Relaxed structures from a DFT study of In on Al's site in Al7BN8 (Cm)

They can include metastable forms and reference structures, such as a clean host or a free molecule. Learned potentials proposed many of the starting structures, and made any amorphous part.

A periodic cell (Al41B6InN48), relaxed in r2SCAN:
96
Lattice="9.7657 0 0.0055 4.8829 -9.1373 0.0027 -0.0177 0 -10.5579" pbc="T T T"
Al 5.054 -0.028 -10.552
Al 4.943 -6.074 -10.549
N 12.844 -6.085 -10.544
N 8.019 -3.019 -10.539
Al 9.891 -3.041 -10.535
Al 7.373 -4.503 -9.658
Al 2.498 -1.536 -9.655
N 5.275 -7.637 -9.63
In 7.383 -7.631 -9.617
N 10.344 -7.59 -9.63
Al 12.253 -7.583 -9.64
Al 2.479 -4.603 -9.642
N 5.491 -4.554 -9.639
N 10.372 -4.584 -9.628
N 5.506 -1.569 -9.626
Al 7.373 -1.555 -9.635
N 10.382 -1.49 -9.638
Al 4.955 -4.587 -7.859
Al 9.834 -4.557 -7.854
Al 4.954 -1.522 -7.856
Al 9.852 -1.528 -7.855
Al 4.896 -7.604 -7.827
Al 9.876 -7.635 -7.818
N 12.76 -7.49 -7.775
N 3.038 -4.703 -7.803
N 7.919 -4.458 -7.804
N 7.932 -1.651 -7.799
N 3.041 -1.405 -7.802
N 7.98 -7.765 -7.592
N 5.707 -9.127 -7.005
N 5.54 -6.099 -6.991
N 10.586 -6.082 -7
B 12.208 -6.097 -6.984
Al 2.502 -3.053 -6.99
N 5.709 -3.054 -7.016
B 7.337 -3.049 -6.995
N 10.426 -3.045 -6.995
N 5.551 -0.026 -6.978
Al 7.382 -0.019 -6.969
B 7.35 -9.128 -6.938
Al 7.382 -6.085 -6.936
N 12.747 -6.097 -5.393
N 7.864 -3.046 -5.409
N 2.978 -0.023 -5.358
Al 4.88 -6.094 -5.271
N 3.139 -3.056 -5.268
Al 5.013 -3.05 -5.262
Al 9.763 -3.047 -5.281
Al 0.134 -0.002 -5.25
Al 4.879 -0.012 -5.267
N 8.019 -6.08 -5.221
Al 9.893 -6.09 -5.244
N 8.025 -0.004 -5.249
Al 12.263 -7.651 -4.363
N 5.502 -7.589 -4.353
N 10.381 -7.644 -4.36
N 5.495 -4.594 -4.359
Al 7.373 -4.586 -4.367
Al 2.5 -4.542 -4.374
N 10.387 -4.539 -4.36
Al 2.491 -1.58 -4.368
N 10.377 -1.555 -4.355
N 5.505 -1.509 -4.357
Al 7.383 -1.494 -4.366
Al 7.382 -7.583 -4.35
Al 4.968 -7.624 -2.575
Al 9.841 -7.607 -2.582
Al 4.961 -4.554 -2.581
Al 9.841 -4.575 -2.588
Al 4.958 -1.543 -2.584
Al 9.847 -1.515 -2.578
N 12.817 -7.743 -2.521
N 7.928 -7.492 -2.514
N 7.925 -4.664 -2.547
N 3.047 -4.45 -2.532
N 3.042 -1.681 -2.544
N 7.933 -1.395 -2.526
N 5.722 -0.004 -1.759
N 5.707 -6.083 -1.73
N 10.436 -6.091 -1.738
Al 12.268 -6.094 -1.72
B 7.354 -6.044 -1.735
B 2.463 -3.063 -1.733
N 5.55 -3.045 -1.711
Al 7.391 -3.033 -1.705
N 10.595 -3.05 -1.734
N 0.668 -0.002 -1.712
Al 2.511 -0.032 -1.74
B 7.337 -0.006 -1.735
N 7.925 -5.941 -0.233
N 2.991 -3.079 -0.128
N 3.223 -0.156 -0.071
N 7.835 -0.008 -0.129
Al 9.803 -6.069 -0.017
Al 4.888 -3.051 0.003
Al 9.725 -0.02 -0.009

A periodic cell (Al41B6InN48, charge +2), relaxed in r2SCAN:
96
Lattice="9.7657 0 0.0055 4.8829 -9.1373 0.0027 -0.0177 0 -10.5579" pbc="T T T"
N 8.016 -3.089 -10.54
Al 9.897 -3.084 -10.529
Al 9.894 -6.105 -10.422
N 10.539 -7.651 -9.677
Al 12.386 -7.618 -9.667
N 8.165 -6.085 -9.719
Al 2.487 -1.605 -9.694
In 7.209 -7.931 -9.562
N 5.187 -7.679 -9.629
Al 2.532 -4.621 -9.632
N 5.514 -4.566 -9.643
N 10.453 -4.559 -9.58
N 5.484 -1.59 -9.621
Al 7.356 -1.578 -9.644
N 10.378 -1.51 -9.647
Al 7.369 -4.436 -9.472
N 8.332 -6.78 -8.267
Al 10.056 -7.473 -7.927
Al 4.965 -4.553 -7.855
Al 9.792 -1.555 -7.88
Al 4.943 -1.477 -7.852
Al 4.884 -7.592 -7.798
N 3.085 -4.694 -7.795
Al 9.826 -4.529 -7.832
N 7.897 -1.558 -7.8
N 2.986 -1.403 -7.771
N 12.779 -7.463 -7.749
N 7.9 -4.193 -7.691
N 10.351 -9.055 -7.023
Al 12.215 -9.099 -6.97
N 5.57 -6.089 -7.007
B 12.245 -6.055 -6.953
N 10.674 -6.005 -6.97
Al 7.385 -5.839 -6.999
Al 2.482 -3.12 -6.969
N 5.678 -2.994 -7.002
B 7.33 -2.95 -6.964
N 10.42 -3.017 -6.972
N 0.842 -0.042 -7.001
B 2.29 -0.439 -6.787
N 12.759 -6.09 -5.372
N 7.849 -2.995 -5.364
N 2.94 -0.078 -5.45
Al 4.876 -6.086 -5.282
N 8.012 -6.099 -5.305
Al 9.896 -6.085 -5.264
N 3.114 -3.073 -5.253
Al 4.988 -3.04 -5.26
Al 9.743 -3.039 -5.262
Al 4.867 -0.001 -5.297
N 12.856 -9.133 -5.247
Al 0.064 -0.017 -5.231
Al 7.339 -7.613 -4.482
N 5.48 -7.602 -4.38
N 10.337 -7.638 -4.36
Al 12.229 -7.639 -4.364
Al 2.47 -4.556 -4.363
N 5.498 -4.593 -4.37
Al 7.369 -4.573 -4.428
N 5.463 -1.49 -4.37
N 10.351 -4.547 -4.341
Al 2.468 -1.625 -4.335
Al 7.343 -1.481 -4.346
N 10.366 -1.547 -4.346
Al 4.914 -7.673 -2.606
Al 9.828 -7.608 -2.576
N 7.872 -7.476 -2.594
N 7.878 -4.781 -2.559
Al 9.828 -4.615 -2.568
Al 4.918 -4.547 -2.607
Al 4.943 -1.552 -2.591
Al 9.822 -1.547 -2.575
N 12.78 -7.754 -2.527
N 3.013 -4.472 -2.528
N 3.03 -1.693 -2.544
N 7.909 -1.434 -2.522
B 7.202 -6.126 -2.224
N 5.745 -6.12 -1.797
Al 2.487 -0.054 -1.764
N 5.699 -0.019 -1.777
N 10.365 -6.109 -1.657
Al 12.229 -6.114 -1.7
B 2.448 -3.1 -1.727
N 5.534 -3.068 -1.727
Al 7.363 -3.081 -1.7
N 10.572 -3.077 -1.733
N 0.654 -0.018 -1.726
B 7.316 -0.042 -1.74
N 7.837 -0.07 -0.168
N 3.004 -3.107 -0.144
N 3.254 -0.209 -0.103
Al 5.01 -6.078 -0.007
N 12.922 -6.086 -0.009
Al 4.894 -3.068 -0.007
Al 9.689 -0.084 -0.045
Al 5.122 -0.034 0.002

A periodic cell (Al41B6InN48, charge +4), relaxed in r2SCAN:
96
Lattice="9.7657 0 0.0055 4.8829 -9.1373 0.0027 -0.0177 0 -10.5579" pbc="T T T"
Al 5.043 -0.003 -10.553
Al 9.907 -3.032 -10.549
Al 12.274 -7.645 -9.874
N 5.261 -7.591 -9.677
N 10.35 -7.555 -9.66
Al 2.471 -4.607 -9.653
Al 7.357 -4.479 -9.692
Al 2.512 -1.543 -9.653
Al 7.361 -1.55 -9.709
In 7.35 -7.59 -9.593
N 10.377 -4.565 -9.618
N 5.475 -4.528 -9.641
N 5.506 -1.545 -9.641
N 10.397 -1.456 -9.609
N 12.611 -7.789 -8.023
Al 4.619 -7.414 -7.984
Al 10.717 -7.515 -7.868
Al 4.939 -4.507 -7.882
Al 9.821 -4.521 -7.874
Al 9.732 -1.649 -7.932
Al 5.071 -1.513 -7.869
N 7.926 -4.429 -7.844
N 7.885 -1.728 -7.814
N 3.029 -4.67 -7.744
N 3.15 -1.486 -7.727
N 6.799 -8.607 -7.371
N 5.556 -8.887 -7.131
N 10.408 -9.097 -6.987
N 5.456 -6.07 -7.038
N 5.727 -3.042 -6.997
B 7.332 -3.03 -6.98
N 10.436 -3.003 -6.986
Al 7.393 -0.146 -6.978
N 10.66 -5.927 -6.929
Al 7.224 -5.783 -6.865
Al 2.499 -3.061 -6.919
B 12.141 -5.651 -6.743
B 2.855 -0.422 -6.744
N 12.745 -6.023 -5.392
N 7.878 -3.062 -5.422
Al 4.873 -6.072 -5.268
N 8.009 -6.125 -5.299
Al 9.77 -3.042 -5.261
N 3.081 -0.112 -5.333
N 8.013 0 -5.275
Al 9.879 -6.075 -5.221
N 3.147 -3.059 -5.224
Al 5.026 -3.049 -5.238
Al 0.07 -0.016 -5.151
Al 4.989 -0.005 -5.234
N 5.524 -7.594 -4.408
Al 7.402 -7.601 -4.351
N 10.385 -7.617 -4.361
Al 12.253 -7.626 -4.367
N 5.526 -4.602 -4.374
N 5.532 -1.514 -4.351
Al 7.393 -1.518 -4.358
N 10.415 -1.544 -4.361
Al 7.395 -4.592 -4.339
Al 2.488 -4.502 -4.287
N 10.378 -4.528 -4.345
Al 2.522 -1.625 -4.269
N 12.835 -7.72 -2.563
Al 4.979 -7.615 -2.587
Al 9.859 -7.596 -2.57
Al 9.851 -4.567 -2.566
Al 4.982 -4.541 -2.59
Al 4.986 -1.537 -2.57
Al 9.859 -1.511 -2.566
N 7.951 -1.403 -2.559
N 7.939 -7.494 -2.53
N 7.94 -4.69 -2.54
N 3.068 -4.42 -2.502
N 3.07 -1.673 -2.482
N 10.612 -9.134 -1.759
N 5.73 -6.079 -1.769
B 7.35 -6.051 -1.763
B 7.353 -0.036 -1.776
N 5.575 -9.128 -1.728
N 10.446 -6.079 -1.731
Al 12.277 -6.073 -1.742
B 2.478 -3.048 -1.706
N 5.572 -3.044 -1.715
Al 7.407 -3.035 -1.721
N 10.617 -3.034 -1.73
Al 2.527 -0.012 -1.717
N 7.919 -5.937 -0.217
N 7.864 -0.052 -0.237
Al 4.976 -6.027 -0.051
N 2.996 -3.067 -0.09
N 12.882 -6.065 -0.008
Al 9.8 -6.043 -0.022
Al 4.891 -3.034 -0.017
N 8.059 -3.016 0.001
N 3.208 -0.114 0.002
Al 9.742 -0.007 -0.044

A periodic cell (Al41B6InN48, charge -2), relaxed in r2SCAN:
96
Lattice="9.7657 0 0.0055 4.8829 -9.1373 0.0027 -0.0177 0 -10.5579" pbc="T T T"
Al 9.734 -6.072 -10.529
N 12.873 -6.08 -10.537
Al 4.898 -3.061 -10.542
N 8.017 -3.054 -10.519
Al 9.887 -3.046 -10.522
Al 5.039 -0.013 -10.535
N 5.303 -7.641 -9.636
N 10.397 -7.607 -9.635
Al 12.281 -7.586 -9.631
Al 2.497 -4.598 -9.629
N 5.516 -4.56 -9.639
Al 7.444 -4.63 -9.589
N 10.401 -4.571 -9.631
N 5.505 -1.562 -9.624
Al 7.379 -1.57 -9.628
Al 2.507 -1.498 -9.636
N 10.388 -1.494 -9.632
In 7.443 -7.465 -9.53
Al 5.002 -4.577 -7.854
Al 9.755 -4.612 -7.875
Al 4.943 -7.617 -7.827
Al 9.79 -7.588 -7.841
N 12.799 -7.475 -7.765
N 3.07 -4.714 -7.793
N 7.928 -1.575 -7.798
N 3.04 -1.473 -7.786
Al 4.945 -1.5 -7.847
Al 9.84 -1.55 -7.847
N 7.873 -4.239 -7.704
N 7.948 -7.961 -7.486
Al 7.469 -6.093 -7.123
N 10.43 -9.13 -6.978
Al 12.259 -9.111 -6.964
N 5.582 -6.101 -7.007
N 10.63 -6.086 -6.99
B 12.234 -6.098 -6.991
Al 2.492 -3.093 -6.983
N 10.416 -3.081 -6.999
N 5.686 -3.009 -6.997
B 7.343 -2.981 -6.977
N 0.805 -0.038 -6.982
B 2.472 -0.068 -6.89
N 12.779 -6.097 -5.378
N 7.864 -2.988 -5.38
Al 4.915 -6.094 -5.297
N 8.024 -6.076 -5.298
Al 9.893 -6.09 -5.263
Al 9.76 -3.055 -5.283
Al 4.999 -3.033 -5.259
N 2.977 -0.081 -5.295
Al 4.874 -0.004 -5.269
N 12.898 -9.13 -5.23
N 3.125 -3.063 -5.246
Al 0.123 -0.016 -5.244
N 5.509 -7.596 -4.37
Al 7.393 -7.585 -4.411
N 10.389 -7.636 -4.357
Al 12.269 -7.637 -4.355
Al 2.506 -4.556 -4.365
N 5.498 -4.584 -4.379
Al 7.38 -4.573 -4.443
N 10.398 -4.547 -4.358
Al 2.483 -1.599 -4.321
N 10.37 -1.567 -4.336
N 5.499 -1.499 -4.34
Al 7.378 -1.48 -4.34
Al 4.974 -7.62 -2.591
Al 9.842 -7.595 -2.579
N 7.933 -7.497 -2.586
N 7.928 -4.626 -2.641
Al 9.839 -4.579 -2.586
Al 4.966 -4.55 -2.598
Al 4.96 -1.537 -2.566
Al 9.843 -1.516 -2.561
N 12.822 -7.738 -2.516
N 3.053 -4.445 -2.523
N 3.044 -1.677 -2.502
N 7.931 -1.389 -2.501
N 5.694 -6.077 -1.776
B 7.371 -6.022 -1.825
N 5.557 -9.133 -1.717
Al 7.403 -9.126 -1.715
N 10.441 -6.087 -1.719
Al 12.271 -6.09 -1.701
Al 7.402 -3.058 -1.693
B 2.474 -3.049 -1.705
N 5.557 -3.048 -1.712
N 10.597 -3.048 -1.724
N 5.721 0.001 -1.745
B 7.349 -0.011 -1.711
N 7.922 -5.915 -0.436
N 3.01 -3.06 -0.118
N 7.863 -0.017 -0.13
Al 4.999 -6.077 0.001
N 3.201 -0.076 -0.028
Al 9.759 -0.015 -0.001

A periodic cell (Al41B6InN48, charge -1, atomic moments summing to 0.5 μB), relaxed in r2SCAN:
96
Lattice="9.7657 0 0.0055 4.8829 -9.1373 0.0027 -0.0177 0 -10.5579" pbc="T T T"
Al 4.962 -6.075 -10.553
N 12.858 -6.079 -10.54
Al 4.887 -3.056 -10.547
N 8.017 -3.038 -10.526
Al 9.889 -3.042 -10.527
Al 5.044 -0.018 -10.542
N 5.288 -7.639 -9.633
N 10.372 -7.596 -9.63
Al 12.271 -7.584 -9.636
In 7.419 -7.526 -9.561
Al 2.487 -4.598 -9.635
N 5.506 -4.557 -9.638
Al 7.411 -4.57 -9.623
N 10.383 -4.578 -9.626
N 5.507 -1.563 -9.625
Al 7.379 -1.561 -9.631
Al 2.505 -1.511 -9.643
N 10.387 -1.492 -9.634
Al 4.978 -4.583 -7.857
Al 9.807 -4.57 -7.857
Al 4.956 -1.515 -7.85
Al 4.92 -7.609 -7.827
Al 9.846 -7.623 -7.824
N 12.779 -7.48 -7.769
N 3.053 -4.708 -7.797
N 7.937 -1.609 -7.799
Al 9.851 -1.534 -7.85
N 3.047 -1.441 -7.792
N 7.906 -4.328 -7.741
N 7.979 -7.878 -7.519
Al 12.269 -9.135 -6.963
N 5.563 -6.1 -7
Al 7.427 -6.09 -7.036
N 10.603 -6.083 -6.997
B 12.222 -6.097 -6.99
Al 2.504 -3.07 -6.983
N 10.429 -3.055 -6.992
N 5.701 -3.035 -7.006
B 7.349 -3.021 -6.986
N 0.819 -0.01 -6.993
N 5.557 -0.015 -6.976
B 2.478 -0.028 -6.91
N 12.765 -6.096 -5.387
N 7.868 -3.014 -5.391
Al 4.901 -6.093 -5.284
N 8.02 -6.077 -5.265
Al 9.891 -6.089 -5.254
N 3.136 -3.058 -5.253
Al 5.01 -3.041 -5.259
Al 9.764 -3.048 -5.278
N 2.98 -0.055 -5.322
Al 4.879 -0.009 -5.266
N 12.907 -9.135 -5.236
Al 0.133 -0.008 -5.245
N 5.508 -7.591 -4.362
Al 7.39 -7.583 -4.382
N 10.388 -7.639 -4.36
Al 12.269 -7.642 -4.359
N 5.499 -4.588 -4.369
Al 7.379 -4.578 -4.408
Al 2.506 -4.549 -4.369
N 10.396 -4.543 -4.361
Al 7.384 -1.486 -4.35
Al 2.491 -1.589 -4.338
N 10.377 -1.56 -4.342
N 5.505 -1.503 -4.346
Al 4.974 -7.62 -2.584
Al 9.844 -7.601 -2.583
N 7.934 -7.493 -2.555
Al 4.966 -4.55 -2.59
N 7.928 -4.643 -2.599
Al 9.842 -4.575 -2.589
Al 4.961 -1.539 -2.572
Al 9.847 -1.514 -2.567
N 12.822 -7.738 -2.519
N 3.053 -4.445 -2.527
N 3.045 -1.677 -2.516
N 7.933 -1.39 -2.51
N 5.702 -6.079 -1.753
B 7.367 -6.029 -1.784
N 5.556 -9.134 -1.713
N 10.443 -6.088 -1.732
Al 12.273 -6.09 -1.712
B 2.471 -3.052 -1.716
N 5.556 -3.046 -1.71
Al 7.398 -3.045 -1.698
N 10.597 -3.049 -1.727
Al 2.517 -0.005 -1.725
N 5.722 0 -1.75
B 7.346 -0.009 -1.72
N 7.933 -5.919 -0.356
N 3.003 -3.066 -0.12
N 7.852 -0.011 -0.13
Al 9.785 -6.07 -0.002
N 3.208 -0.103 -0.041
Al 9.746 -0.017 -0.005

A periodic cell (Al41B6InN48, charge +1, atomic moments summing to 0.6 μB), relaxed in r2SCAN:
96
Lattice="9.7657 0 0.0055 4.8829 -9.1373 0.0027 -0.0177 0 -10.5579" pbc="T T T"
Al 5.067 -0.035 -10.554
Al 5.05 -6.114 -10.546
Al 9.89 -3.098 -10.522
Al 9.85 -6.124 -10.44
N 8.103 -6.102 -9.791
N 10.553 -7.658 -9.702
Al 12.4 -7.626 -9.682
N 5.501 -4.56 -9.65
Al 2.478 -1.619 -9.695
Al 7.356 -1.569 -9.655
N 5.268 -7.694 -9.604
Al 2.529 -4.641 -9.629
N 10.443 -4.589 -9.592
N 5.484 -1.59 -9.636
N 10.368 -1.535 -9.639
Al 7.352 -4.434 -9.5
In 7.315 -8.031 -9.141
N 8.54 -6.487 -8.314
Al 10.131 -7.45 -7.94
Al 4.969 -4.556 -7.858
Al 9.763 -4.623 -7.85
Al 9.772 -1.595 -7.867
Al 4.911 -1.483 -7.869
Al 4.87 -7.622 -7.798
N 12.768 -7.472 -7.754
N 3.091 -4.716 -7.786
N 7.872 -1.556 -7.807
N 2.976 -1.485 -7.799
N 7.84 -4.148 -7.709
N 10.342 -9.056 -7.043
Al 12.21 -9.106 -6.97
N 5.581 -6.107 -7.018
Al 7.395 -5.809 -7.015
Al 2.456 -3.135 -6.976
N 10.387 -3.082 -6.987
N 5.652 -2.982 -7.002
B 7.296 -2.924 -6.989
N 0.748 -0.089 -6.987
B 12.263 -6.05 -6.94
N 10.716 -6.015 -6.931
B 2.299 -0.317 -6.911
N 2.932 -0.063 -5.469
N 12.783 -6.091 -5.358
N 7.839 -2.987 -5.364
Al 9.729 -9.131 -5.313
Al 4.892 -6.094 -5.284
N 8.019 -6.088 -5.32
Al 9.904 -6.086 -5.256
N 3.097 -3.07 -5.251
Al 4.968 -3.035 -5.264
Al 9.738 -3.047 -5.272
N 12.841 -9.133 -5.242
Al 0.055 -0.036 -5.235
Al 7.345 -7.618 -4.501
N 5.483 -7.612 -4.384
N 10.34 -7.642 -4.361
Al 12.232 -7.638 -4.361
Al 2.472 -4.554 -4.36
N 5.498 -4.59 -4.376
Al 7.369 -4.564 -4.436
Al 2.462 -1.597 -4.353
N 5.448 -1.483 -4.375
N 10.352 -4.549 -4.334
N 10.358 -1.559 -4.341
Al 7.33 -1.478 -4.345
Al 4.92 -7.674 -2.607
Al 9.833 -7.61 -2.58
N 7.879 -7.466 -2.602
N 7.881 -4.776 -2.566
Al 4.92 -4.552 -2.608
Al 9.832 -4.615 -2.566
Al 4.929 -1.545 -2.594
Al 9.826 -1.545 -2.57
N 12.783 -7.754 -2.526
N 3.016 -4.471 -2.528
N 3.019 -1.67 -2.532
N 7.907 -1.43 -2.524
B 7.208 -6.125 -2.231
N 5.755 -6.119 -1.805
N 5.695 -0.02 -1.769
N 10.375 -6.112 -1.665
Al 12.24 -6.114 -1.691
B 2.445 -3.093 -1.723
N 5.529 -3.065 -1.737
Al 7.36 -3.075 -1.708
N 10.568 -3.079 -1.728
N 0.654 -0.016 -1.725
Al 2.484 -0.015 -1.716
B 7.327 -0.041 -1.729
N 2.996 -3.115 -0.153
N 7.87 -0.069 -0.173
N 12.96 -6.097 -0.009
Al 4.885 -3.07 -0.015
N 8.026 -3.08 0.005
N 3.217 -0.159 -0.043
Al 9.737 -0.072 -0.02

A periodic cell (Al41B6InN48, charge +3, atomic moments summing to 0.7 μB), relaxed in r2SCAN:
96
Lattice="9.7657 0 0.0055 4.8829 -9.1373 0.0027 -0.0177 0 -10.5579" pbc="T T T"
Al 9.937 -6.141 -10.455
N 8.011 -3.097 -10.539
Al 9.889 -3.085 -10.543
N 10.529 -7.672 -9.677
Al 12.376 -7.634 -9.679
Al 2.491 -1.643 -9.71
N 10.385 -1.515 -9.653
N 5.211 -7.678 -9.621
N 8.232 -6.085 -9.57
Al 2.521 -4.639 -9.637
N 5.516 -4.584 -9.642
N 10.419 -4.579 -9.592
N 5.479 -1.604 -9.625
Al 7.354 -1.577 -9.648
Al 7.349 -4.405 -9.451
In 7.194 -8.064 -9.394
N 8.341 -6.728 -8.293
Al 10.107 -7.494 -7.919
Al 4.95 -4.553 -7.856
Al 4.948 -1.486 -7.854
Al 9.792 -1.548 -7.886
Al 4.85 -7.578 -7.793
N 12.75 -7.465 -7.761
N 3.066 -4.694 -7.803
Al 9.834 -4.5 -7.823
N 7.897 -1.562 -7.804
N 2.988 -1.384 -7.781
N 7.907 -4.19 -7.682
N 10.35 -9.067 -7.021
Al 12.215 -9.113 -6.965
N 5.561 -6.089 -7.01
N 10.646 -5.998 -6.975
B 12.233 -6.05 -6.958
Al 7.364 -5.809 -6.965
Al 2.485 -3.111 -6.967
N 5.676 -3.001 -7.004
N 10.426 -2.999 -6.972
B 7.331 -2.946 -6.955
N 0.85 -0.024 -7.016
B 2.291 -0.44 -6.774
N 12.747 -6.089 -5.39
N 7.847 -2.994 -5.366
N 2.937 -0.078 -5.448
N 12.86 -9.134 -5.251
Al 4.868 -6.085 -5.278
N 8.007 -6.099 -5.299
Al 9.887 -6.084 -5.258
N 3.116 -3.069 -5.255
Al 4.989 -3.041 -5.258
Al 9.743 -3.032 -5.261
Al 4.864 -0.007 -5.294
Al 0.066 -0.013 -5.229
Al 7.335 -7.614 -4.476
N 5.477 -7.599 -4.383
N 10.335 -7.64 -4.369
Al 12.226 -7.642 -4.371
Al 2.467 -4.554 -4.369
N 5.496 -4.595 -4.372
Al 7.367 -4.569 -4.418
N 5.463 -1.492 -4.37
N 10.348 -4.544 -4.348
Al 2.469 -1.626 -4.327
Al 7.342 -1.48 -4.344
N 10.368 -1.543 -4.348
Al 4.913 -7.677 -2.61
Al 9.829 -7.618 -2.588
N 7.874 -7.475 -2.591
N 7.88 -4.784 -2.556
Al 9.828 -4.616 -2.576
Al 4.917 -4.55 -2.611
Al 4.942 -1.558 -2.594
Al 9.822 -1.546 -2.579
N 12.779 -7.761 -2.534
N 3.012 -4.475 -2.535
N 3.028 -1.693 -2.532
N 7.908 -1.436 -2.521
B 7.201 -6.128 -2.228
N 5.747 -6.124 -1.795
Al 2.483 -0.045 -1.759
N 5.696 -0.024 -1.78
N 10.369 -6.116 -1.673
Al 12.237 -6.121 -1.717
B 2.444 -3.106 -1.74
N 5.532 -3.073 -1.728
Al 7.36 -3.084 -1.704
N 10.571 -3.081 -1.738
N 0.654 -0.019 -1.727
B 7.317 -0.047 -1.749
N 7.839 -0.074 -0.169
N 3 -3.135 -0.148
N 3.247 -0.201 -0.087
Al 9.689 -0.086 -0.053
Al 5.009 -6.088 -0.016
N 12.917 -6.103 -0.013
Al 4.894 -3.083 -0.014
Al 5.12 -0.052 -0.007

A periodic cell (Al41B6InN48), relaxed in r2SCAN:
96
Lattice="9.7657 0 0.0055 4.8829 -9.1373 0.0027 -0.0177 0 -10.5579" pbc="T T T"
N 12.891 -6.097 -10.531
Al 4.87 -3.041 -10.548
N 8.013 -3.041 -10.529
Al 9.889 -3.048 -10.527
N 3.135 -0.02 -10.549
Al 4.999 -0.01 -10.544
N 5.558 -7.644 -9.819
Al 7.41 -7.645 -9.676
Al 12.193 -7.577 -9.668
N 10.323 -7.588 -9.646
Al 2.489 -4.604 -9.646
N 10.375 -4.597 -9.633
N 5.486 -4.544 -9.633
Al 7.37 -4.534 -9.644
Al 7.374 -1.552 -9.642
Al 2.487 -1.493 -9.642
N 5.497 -1.545 -9.632
N 10.369 -1.493 -9.629
Al 9.826 -4.56 -7.859
Al 4.949 -4.535 -7.851
Al 4.949 -1.508 -7.859
N 7.89 -7.743 -7.795
In 4.922 -7.625 -7.849
Al 9.821 -7.625 -7.85
N 12.584 -7.471 -7.799
N 3.028 -4.701 -7.804
N 7.924 -4.425 -7.805
N 7.92 -1.634 -7.797
Al 9.837 -1.576 -7.848
N 3.05 -1.421 -7.802
Al 7.41 -6.066 -6.964
N 10.54 -6.078 -6.998
B 12.159 -6.091 -6.999
Al 2.498 -3.059 -6.98
N 10.426 -3.074 -6.985
N 5.71 -3.015 -7.01
B 7.334 -3.038 -6.995
B 2.472 -0.052 -6.97
N 5.504 -0.004 -6.981
Al 7.332 -0.012 -6.968
N 5.593 -5.935 -6.898
N 0.894 -0.159 -6.927
N 12.737 -6.095 -5.392
N 7.865 -3.047 -5.398
N 2.996 -0.013 -5.373
N 3.14 -3.051 -5.256
Al 9.764 -3.06 -5.271
Al 5.018 -3.036 -5.253
Al 4.88 -0.003 -5.258
N 8.024 -0.002 -5.261
Al 4.874 -6.061 -5.236
N 8.028 -6.09 -5.234
Al 9.894 -6.092 -5.235
Al 0.135 -0.03 -5.222
N 5.498 -7.59 -4.366
Al 7.382 -7.585 -4.363
Al 12.266 -7.648 -4.36
Al 7.379 -4.597 -4.357
Al 2.498 -4.538 -4.363
Al 2.5 -1.568 -4.356
Al 7.385 -1.494 -4.361
N 10.389 -7.642 -4.348
N 5.501 -4.568 -4.333
N 10.387 -4.546 -4.344
N 10.383 -1.577 -4.336
N 5.508 -1.496 -4.348
Al 4.968 -7.626 -2.584
Al 9.845 -7.603 -2.574
Al 9.848 -4.58 -2.572
Al 4.959 -4.54 -2.572
Al 4.965 -1.535 -2.574
Al 9.843 -1.531 -2.573
N 12.815 -7.742 -2.517
N 7.927 -7.49 -2.517
N 7.933 -4.686 -2.518
N 3.046 -4.443 -2.516
N 3.05 -1.659 -2.518
N 7.928 -1.399 -2.517
N 5.716 -6.076 -1.764
N 10.598 -9.136 -1.734
B 7.346 -6.082 -1.726
N 10.437 -6.092 -1.714
Al 12.275 -6.093 -1.704
N 10.598 -3.051 -1.721
B 2.463 -3.049 -1.714
N 5.552 -3.039 -1.7
Al 7.391 -3.044 -1.696
N 0.669 -0.016 -1.75
Al 2.507 -0.008 -1.712
B 7.342 0 -1.722
N 12.748 -9.133 -0.114
N 7.878 -6.073 -0.133
N 2.989 -3.049 -0.116
Al 5.025 -6.074 -0.018
Al 9.764 -6.08 -0.006
Al 9.769 -0.017 -0.038
